Relaxed surfaces of SrRu4O12 (P2/m)

Miller indices refer to the conventional cell with roughly a = 5.2 Å, b = 8.9 Å, c = 5.4 Å, beta = 90.5°. A slab's termination, or an adsorbate's site, needn't be the most stable one. Unless it was free, the lattice is the bulk crystal's, which may come from another functional.

A (010) slab (48 O, 16 Ru and 4 Sr atoms), relaxed in r2SCAN:
68
Lattice="5.1947 0 0 0.0394 10.5393 0 0 0 33.3958" pbc="T T F"
O 5.116 3.006 7.585
O 5.136 8.276 7.585
Ru 5.028 2.983 9.231
Ru 5.048 8.254 9.231
O 3.443 1.897 9.476
O 3.463 7.167 9.476
O 1.307 4.101 9.728
O 1.327 9.371 9.727
O 0.803 1.817 10.345
O 3.986 4.087 10.336
O 0.823 7.087 10.345
O 4.006 9.357 10.336
Ru 2.432 2.908 10.675
Ru 2.452 8.178 10.675
O 3.142 1.83 12.132
O 3.162 7.1 12.132
Sr 5.085 0.206 12.176
Sr 5.105 5.476 12.175
O 1.882 3.9 12.287
O 1.902 9.17 12.287
Ru 2.539 2.792 13.711
Ru 2.558 8.061 13.711
O 0.959 1.73 13.852
O 4.186 3.823 13.916
O 0.979 6.999 13.852
O 4.206 9.092 13.916
O 3.692 1.652 14.831
O 3.711 6.921 14.832
O 1.588 3.662 15.07
O 1.607 8.931 15.07
Ru 5.113 2.755 15.231
Ru 5.132 8.024 15.231
O 0.569 1.557 16.701
O 4.645 3.712 16.694
O 0.589 6.827 16.701
O 4.665 8.982 16.694
Ru 0.102 2.515 18.164
Ru 0.122 7.785 18.164
O 3.626 1.608 18.326
O 3.646 6.878 18.326
O 1.523 3.618 18.565
O 1.543 8.888 18.564
O 1.028 1.447 19.48
O 4.255 3.539 19.544
O 1.048 6.717 19.48
O 4.275 8.809 19.544
Ru 2.676 2.477 19.685
Ru 2.696 7.748 19.685
O 3.332 1.369 21.109
O 3.352 6.639 21.109
Sr 0.13 5.064 21.22
Sr 0.149 10.333 21.221
O 2.072 3.439 21.263
O 2.092 8.709 21.263
Ru 2.782 2.361 22.72
Ru 2.802 7.631 22.72
O 1.228 1.183 23.06
O 4.411 3.453 23.051
O 1.248 6.452 23.059
O 4.431 8.722 23.051
O 3.908 1.169 23.668
O 3.927 6.438 23.668
O 1.771 3.373 23.92
O 1.791 8.642 23.919
Ru 0.186 2.286 24.165
Ru 0.206 7.555 24.165
O 0.098 2.264 25.811
O 0.118 7.532 25.81

A (111) slab (72 O, 24 Ru and 6 Sr atoms), relaxed in r2SCAN with the first 34 atoms held:
102
Lattice="10.4274 0 0 5.0816 13.8296 0 0 0 24.408" pbc="T T F"
O 8.556 3.603 11.116
O 5.883 10.518 11.116
O 4.67 0.242 11.181
O 11.096 2.213 11.168
O 4.557 5.734 11.159
O 12.425 7.157 11.181
O 8.423 9.128 11.168
O 12.312 12.649 11.159
Ru 6.487 0.492 11.644
Ru 10.397 3.962 11.629
Ru 3.814 7.407 11.644
Ru 7.724 10.877 11.629
O 6.205 2.343 11.926
O 10.034 5.842 11.943
O 3.533 9.258 11.926
O 7.361 12.757 11.943
Sr 0 0 12.204
Sr 7.755 6.915 12.204
O 8.148 1.073 12.465
O 11.976 4.571 12.482
O 5.475 7.988 12.465
O 9.304 11.486 12.482
Ru 7.785 2.953 12.779
Ru 11.695 6.423 12.764
Ru 5.112 9.867 12.779
Ru 9.022 13.338 12.764
O 3.197 1.181 13.249
O 7.086 4.702 13.24
O 3.084 6.672 13.227
O 10.952 8.095 13.249
O 4.413 11.617 13.24
O 10.839 13.587 13.227
O 9.626 3.312 13.292
O 6.953 10.227 13.292
O 8.328 6.096 7.049
O 5.654 13.01 7.049
O 4.689 2.575 7.059
O 12.444 9.489 7.059
O 8.473 0.038 7.848
O 2.062 3.225 7.772
O 5.8 6.952 7.848
O 9.816 10.14 7.772
Ru 3.888 3.472 8.216
Ru 11.643 10.387 8.216
Ru 10.342 0.119 8.252
O 10.102 1.985 8.321
O 3.626 5.3 8.286
Ru 7.67 7.034 8.252
O 7.429 8.9 8.321
O 11.38 12.214 8.286
Sr 7.739 2.901 8.929
Sr 5.067 9.816 8.929
O 5.596 4.13 9.053
O 13.351 11.045 9.053
O 1.476 0.64 9.242
O 9.231 7.555 9.242
Ru 5.112 5.954 9.339
Ru 12.866 12.869 9.339
Ru 1.325 2.511 9.352
Ru 9.079 9.426 9.352
O 7.046 0.785 9.818
O 3.238 2.717 9.751
O 7.045 6.234 9.823
O 4.374 7.7 9.818
O 10.993 9.632 9.751
O 14.8 13.149 9.823
O 11.016 4.197 9.857
O 8.344 11.112 9.858
O 0.709 0.68 14.585
O 7.165 2.718 14.551
O 11.135 6.13 14.59
O 8.464 7.595 14.585
O 4.493 9.632 14.551
O 8.463 13.045 14.59
O 4.516 4.198 14.657
O 12.271 11.112 14.657
Ru 2.643 0.961 15.069
Ru 6.43 4.404 15.056
Ru 10.397 7.876 15.069
Ru 14.184 11.318 15.056
O 6.278 6.275 15.166
O 14.033 13.19 15.166
O 2.158 2.785 15.355
O 9.913 9.7 15.355
Sr 10.442 4.014 15.479
Sr 7.77 10.929 15.479
O 4.129 1.615 16.122
O 8.08 4.93 16.087
O 11.883 8.53 16.122
O 5.407 11.845 16.087
Ru 3.866 3.443 16.192
Ru 7.839 6.796 16.156
Ru 11.621 10.357 16.192
Ru 5.167 13.711 16.156
O 5.693 3.69 16.636
O 9.709 6.877 16.56
O 13.447 10.604 16.636
O 7.036 13.792 16.56
O 3.065 4.341 17.349
O 10.821 11.255 17.349
O 9.855 0.819 17.36
O 7.181 7.734 17.359

A (011) slab (48 O, 16 Ru and 4 Sr atoms), relaxed in r2SCAN:
68
Lattice="5.1947 0 0 0.0197 10.4274 0 0 0 33.6645" pbc="T T F"
O 4.077 2.923 8.179
O 1.443 3.697 8.269
O 2.628 0.725 8.859
Ru 2.489 2.446 9.116
O 4.575 5.57 9.084
Ru 5.106 3.812 9.47
O 1.401 7.335 9.948
Sr 5.14 10.324 10.015
O 0.796 2.193 10.06
O 3.456 3.142 10.445
O 4.086 8.129 10.432
Ru 5.124 6.483 10.737
O 0.463 4.709 11.048
O 1.898 9.652 11.366
Ru 2.504 7.776 11.486
O 3.463 6.189 11.64
O 4.167 0.615 12.203
O 0.862 7.134 12.294
O 1.575 1.556 12.899
Ru 2.534 10.376 13.03
O 3.155 8.521 13.143
O 4.618 3.022 13.57
Ru 5.088 1.282 13.769
O 0.958 10.023 14.043
O 1.497 4.65 14.527
O 3.665 0.408 14.552
Sr 5.145 7.777 14.561
O 4.206 5.489 15.047
Ru 0.058 3.804 15.299
O 0.504 2.056 15.503
O 1.979 6.991 15.924
Ru 2.631 5.131 16.064
O 3.581 3.535 16.217
O 4.194 8.419 16.809
O 0.981 4.446 16.856
O 1.594 9.33 17.447
Ru 2.544 7.734 17.6
O 3.196 5.874 17.74
O 4.652 0.381 18.161
Ru 5.117 9.062 18.365
O 0.969 7.377 18.617
O 1.49 2.03 19.113
Sr 0.03 5.088 19.103
O 3.678 8.215 19.137
O 4.217 2.842 19.621
Ru 0.067 1.156 19.895
O 0.557 9.843 20.094
O 2.02 4.344 20.522
Ru 2.641 2.49 20.635
O 3.581 0.882 20.766
O 4.313 5.731 21.37
O 0.989 1.823 21.461
O 1.712 6.677 22.023
Ru 2.671 5.09 22.178
O 3.277 3.214 22.299
O 4.711 8.157 22.615
Ru 0.051 6.383 22.927
O 1.089 4.737 23.232
O 1.717 9.724 23.217
O 4.358 0.247 23.603
Sr 0.035 2.542 23.649
O 3.774 5.53 23.716
Ru 0.067 9.055 24.192
Ru 2.685 10.421 24.546
O 0.6 7.297 24.579
O 2.525 1.714 24.804
O 3.73 9.169 25.393
O 1.097 9.943 25.483

A (122) slab (120 O, 40 Ru and 10 Sr atoms), relaxed in r2SCAN with the first 66 atoms held:
170
Lattice="10.4274 0 0 5.0619 22.7088 0 0 0 25.5867" pbc="T T F"
O 3.197 1.44 10.848
O 10.942 12.795 10.848
Ru 11.686 11.054 10.889
Ru 9.003 22.408 10.889
O 4.66 4.683 11.239
O 11.967 9.203 11.177
O 12.405 16.038 11.239
O 9.284 20.558 11.177
O 5.757 0.077 11.255
O 6.196 6.911 11.317
O 3.075 11.431 11.255
O 13.94 18.265 11.317
O 7.22 3.32 11.646
Ru 6.477 5.061 11.605
O 4.538 14.674 11.646
Ru 3.794 16.415 11.605
Ru 7.775 7.749 11.947
O 7.076 9.556 11.861
Ru 5.092 19.103 11.947
O 14.821 20.91 11.861
O 0.792 1.274 12.246
O 8.138 5.862 12.213
O 8.536 12.628 12.246
O 5.455 17.216 12.213
Sr 10.418 4.76 12.287
O 9.616 8.246 12.328
Sr 7.735 16.114 12.287
O 6.933 19.6 12.328
O 2.27 3.658 12.361
O 10.015 15.013 12.361
Ru 2.633 1.771 12.627
Ru 10.377 13.126 12.627
O 11.077 11.318 12.714
O 8.394 22.673 12.714
O 3.187 6.2 12.929
O 10.932 17.555 12.929
Ru 3.931 4.459 12.969
Ru 11.676 15.814 12.969
O 4.212 2.609 13.258
O 5.748 4.837 13.336
O 4.65 9.443 13.319
O 11.957 13.963 13.258
O 13.492 16.191 13.336
O 12.395 20.798 13.319
O 8.869 0.317 13.397
O 6.186 11.671 13.397
O 7.211 8.08 13.726
Ru 6.467 9.821 13.685
O 4.528 19.434 13.726
Ru 14.212 21.175 13.685
O 9.749 2.961 13.941
O 7.066 14.316 13.941
Ru 10.448 1.154 14.027
Ru 7.765 12.509 14.027
O 11.209 6.034 14.326
O 8.128 10.622 14.294
O 8.527 17.388 14.326
O 5.445 21.976 14.294
O 1.862 1.651 14.409
O 2.26 8.418 14.441
Sr 10.408 9.52 14.368
O 9.606 13.006 14.409
O 10.005 19.773 14.441
Sr 7.725 20.874 14.368
Ru 2.623 6.531 14.708
Ru 10.368 17.886 14.708
O 5.756 7.963 7.603
O 4.392 10.844 7.624
O 13.5 19.317 7.603
O 12.136 22.199 7.624
O 0.674 2.26 7.912
O 10.354 5.347 7.883
O 8.419 13.615 7.912
O 7.671 16.702 7.883
O 8.53 3.488 8.125
Ru 5.595 9.611 8.147
O 5.847 14.842 8.126
Ru 13.339 20.965 8.147
Sr 7.844 6.503 8.287
O 7.18 10.309 8.257
Sr 5.161 17.857 8.287
O 14.924 21.663 8.257
O 2.784 6.509 8.402
O 10.529 17.864 8.402
Ru 10.358 3.559 8.622
Ru 7.676 14.913 8.622
O 10.696 7.816 8.706
O 8.014 19.171 8.706
Ru 11.695 6.229 8.973
Ru 9.012 17.583 8.973
O 12.42 11.044 9.077
O 9.737 22.398 9.077
O 6.128 2.051 9.184
O 3.445 13.406 9.184
Ru 6.439 0.191 9.506
Ru 3.756 11.545 9.506
O 1.178 4.476 9.724
O 4.726 9.807 9.743
O 8.923 15.831 9.724
O 12.47 21.161 9.743
Ru 7.662 2.931 9.821
O 7.036 4.794 9.76
Ru 4.979 14.285 9.821
O 4.353 16.148 9.76
O 8.129 1.082 9.973
O 5.447 12.436 9.973
O 8.536 7.802 10.153
O 5.853 19.156 10.153
O 9.588 3.254 10.29
O 9.969 10.252 10.282
O 6.906 14.608 10.29
O 7.287 21.606 10.282
Sr 10.391 0.057 10.389
Sr 7.709 11.412 10.389
Ru 10.371 8.415 10.555
Ru 7.689 19.769 10.555
O 11.246 6.648 10.735
O 8.563 18.003 10.735
O 3.343 4.728 14.81
O 3.117 11.038 14.786
O 11.088 16.082 14.81
O 10.862 22.392 14.786
Ru 3.96 9.18 15.046
Ru 11.705 20.535 15.046
O 7.191 2.93 15.319
O 4.222 7.384 15.333
O 4.509 14.285 15.319
O 11.967 18.738 15.334
O 5.748 9.653 15.447
O 13.493 21.007 15.447
O 8.862 5.074 15.544
O 6.179 16.429 15.544
O 9.819 1.454 15.8
Ru 9.08 3.198 15.756
O 7.137 12.808 15.8
Ru 6.397 14.553 15.756
O 4.835 1.971 16.085
Ru 10.497 5.825 16.097
O 9.82 7.765 16.102
O 12.58 13.325 16.085
Ru 7.815 17.18 16.097
O 7.138 19.119 16.102
Sr 2.628 2.959 16.258
Sr 10.373 14.313 16.258
Ru 5.195 0.065 16.418
O 10.784 3.974 16.443
Ru 12.94 11.419 16.418
O 8.101 15.328 16.443
O 1.879 6.301 16.456
O 11.243 11.091 16.542
O 9.624 17.656 16.456
O 8.56 22.446 16.542
O 3.254 9.691 16.728
O 10.998 21.046 16.728
Ru 6.384 2.745 16.954
Ru 3.702 14.1 16.954
O 8.201 2.908 17.438
O 5.518 14.263 17.438
O 6.325 0.966 17.633
O 3.642 12.321 17.633
O 5.622 4.025 17.695
O 13.367 15.38 17.695
O 7.455 7.818 17.811
Ru 9.125 7.914 17.815
O 4.773 19.173 17.812
Ru 6.443 19.269 17.815
O 9.875 6.26 17.937
O 7.192 17.614 17.937
O 9.97 9.029 18.741
O 7.288 20.384 18.741

A (122) slab (120 O, 40 Ru and 10 Sr atoms), relaxed in r2SCAN with the first 60 atoms held:
170
Lattice="10.4274 0 0 5.0619 22.7088 0 0 0 25.8841" pbc="T T F"
Ru 6.487 0.301 11.22
Ru 3.804 11.655 11.22
O 4.547 9.914 11.26
O 12.292 21.269 11.26
O 7.086 4.796 11.475
O 4.403 16.15 11.475
Ru 7.785 2.989 11.562
Ru 5.102 14.343 11.562
O 8.148 1.102 11.828
O 5.465 12.456 11.828
Sr 0 0 11.902
O 9.626 3.486 11.943
O 8.546 7.869 11.861
Sr 7.745 11.354 11.902
O 6.943 14.84 11.943
O 5.864 19.223 11.861
O 10.025 10.253 11.976
O 7.342 21.607 11.976
Ru 10.387 8.366 12.242
Ru 7.704 19.72 12.242
O 11.086 6.558 12.328
O 8.404 17.913 12.328
O 3.197 1.44 12.543
O 10.942 12.795 12.543
Ru 11.686 11.054 12.584
Ru 9.003 22.408 12.584
O 4.66 4.683 12.934
O 11.967 9.203 12.872
O 12.405 16.038 12.934
O 9.284 20.558 12.872
O 5.757 0.077 12.95
O 6.196 6.911 13.012
O 3.075 11.431 12.95
O 13.94 18.265 13.012
O 7.22 3.32 13.341
Ru 6.477 5.061 13.3
O 4.538 14.674 13.341
Ru 3.794 16.415 13.3
Ru 7.775 7.749 13.642
O 7.076 9.556 13.556
Ru 5.092 19.103 13.642
O 14.821 20.91 13.556
O 0.792 1.274 13.941
O 8.138 5.862 13.908
O 8.536 12.628 13.941
O 5.455 17.216 13.908
Sr 10.418 4.76 13.982
O 9.616 8.246 14.023
Sr 7.735 16.114 13.982
O 6.933 19.6 14.023
O 2.27 3.658 14.056
O 10.015 15.013 14.056
Ru 2.633 1.771 14.323
Ru 10.377 13.126 14.323
O 11.077 11.318 14.409
O 8.394 22.673 14.409
O 3.187 6.2 14.624
O 10.932 17.555 14.624
Ru 3.931 4.459 14.664
Ru 11.676 15.814 14.664
O 0.336 0.435 7.466
O 8.04 11.687 7.519
O 5.926 20.009 7.808
O 13.886 21.514 7.788
Sr 8.447 1.472 7.922
O 8.504 8.569 7.936
O 6.053 9.973 7.852
O 4.381 5.672 8.075
O 12.222 17.144 8.129
O 2.977 1.873 8.281
O 10.7 2.894 8.28
O 10.672 13.002 8.294
O 3.662 8.688 8.42
Ru 7.81 10.014 8.427
O 8.157 14.314 8.351
Ru 5.255 21.424 8.359
O 11.344 20.16 8.611
Ru 1.442 1.449 8.686
O 1.852 6.658 8.68
Ru 9.109 12.723 8.719
O 9.659 18.034 8.71
Ru 3.712 6.902 8.98
Ru 11.492 18.343 9.028
O 7.175 0.09 9.377
O 4.339 11.306 9.406
Ru 4.993 9.552 9.484
Ru 12.875 20.961 9.481
O 6.444 22.414 9.468
O 8.953 11.013 9.561
O 13.269 19.101 9.625
O 8.49 3.048 9.717
O 5.367 7.644 9.693
O 5.849 14.474 9.813
O 7.271 16.873 9.815
O 9.892 5.501 9.853
Sr 7.631 6.697 10.039
O 6.889 9.74 10.027
Sr 5.013 17.961 10.01
O 14.791 21.234 9.983
Ru 10.316 3.635 10.141
Ru 7.651 14.979 10.112
O 0.763 1.873 10.373
Ru 11.607 6.324 10.431
O 8.518 13.25 10.42
Ru 8.949 17.671 10.442
O 10.928 8.092 10.46
O 8.243 19.446 10.465
O 1.504 4.455 10.566
O 9.267 15.836 10.62
O 3.11 6.637 10.687
O 10.895 18.012 10.711
O 12.4 11.266 10.848
O 9.729 22.612 10.833
O 6.183 2.156 10.98
O 3.514 13.495 10.985
O 4.221 2.62 14.899
O 11.979 13.959 14.904
O 5.762 4.848 15.036
O 13.495 16.211 15.052
O 4.625 9.478 15.2
O 12.33 20.81 15.171
O 8.895 0.278 15.264
O 6.232 11.658 15.32
O 7.234 8.022 15.425
O 4.554 19.377 15.419
Ru 14.276 21.152 15.442
O 9.644 2.864 15.464
Ru 6.556 9.79 15.454
O 6.973 14.24 15.512
Ru 7.847 12.479 15.744
Ru 10.511 1.135 15.772
Sr 10.533 9.416 15.844
O 11.275 6.374 15.857
O 8.433 17.588 15.901
Sr 7.783 20.862 15.874
O 8.272 10.612 16.031
O 1.886 1.641 16.071
O 5.526 21.95 16.069
O 2.37 8.471 16.194
O 9.673 13.066 16.167
O 9.21 5.102 16.323
O 9.954 19.721 16.259
Ru 2.743 6.563 16.4
O 6.353 16.408 16.417
Ru 10.348 17.862 16.403
O 3.396 4.808 16.478
O 10.987 16.024 16.507
Ru 4.025 9.211 16.907
Ru 11.732 20.48 16.855
Ru 9.053 3.391 17.165
O 5.885 9.454 17.206
Ru 6.293 14.664 17.198
O 13.565 20.789 17.174
O 11.88 18.663 17.273
O 10.005 1.801 17.534
Ru 10.353 6.099 17.457
O 4.075 7.425 17.466
Ru 7.542 17.398 17.525
O 7.49 3.113 17.59
O 7.463 13.219 17.605
O 4.759 14.24 17.604
O 3.357 10.441 17.814
O 11.001 21.681 17.752
O 9.659 7.545 17.949
O 1.683 6.141 18.031
Sr 9.717 14.641 17.963
O 9.338 17.308 18.097
O 6.87 18.813 18.077
O 10.124 4.427 18.364
O 7.4 15.678 18.418
